Relaxed crystal structures

Lu2Mo3O12 (Pbcn), relaxed in PBE0:
{"group": "Pbcn", "cell": {"a": 13.908, "b": 9.905, "c": 9.992}, "sites": [["Lu", "8d", 0.1169, 0.2496, 0.0316], ["Mo", "4c", 0, 0.9721, 0.25], ["Mo", "8d", 0.1432, 0.3894, 0.3884], ["O", "8d", 0.034, 0.3192, 0.4394], ["O", "8d", 0.0647, 0.1299, 0.8609], ["O", "8d", 0.08, 0.0749, 0.161], ["O", "8d", 0.1403, 0.436, 0.9154], ["O", "8d", 0.1589, 0.3563, 0.2176], ["O", "8d", 0.2373, 0.3179, 0.4811]]}
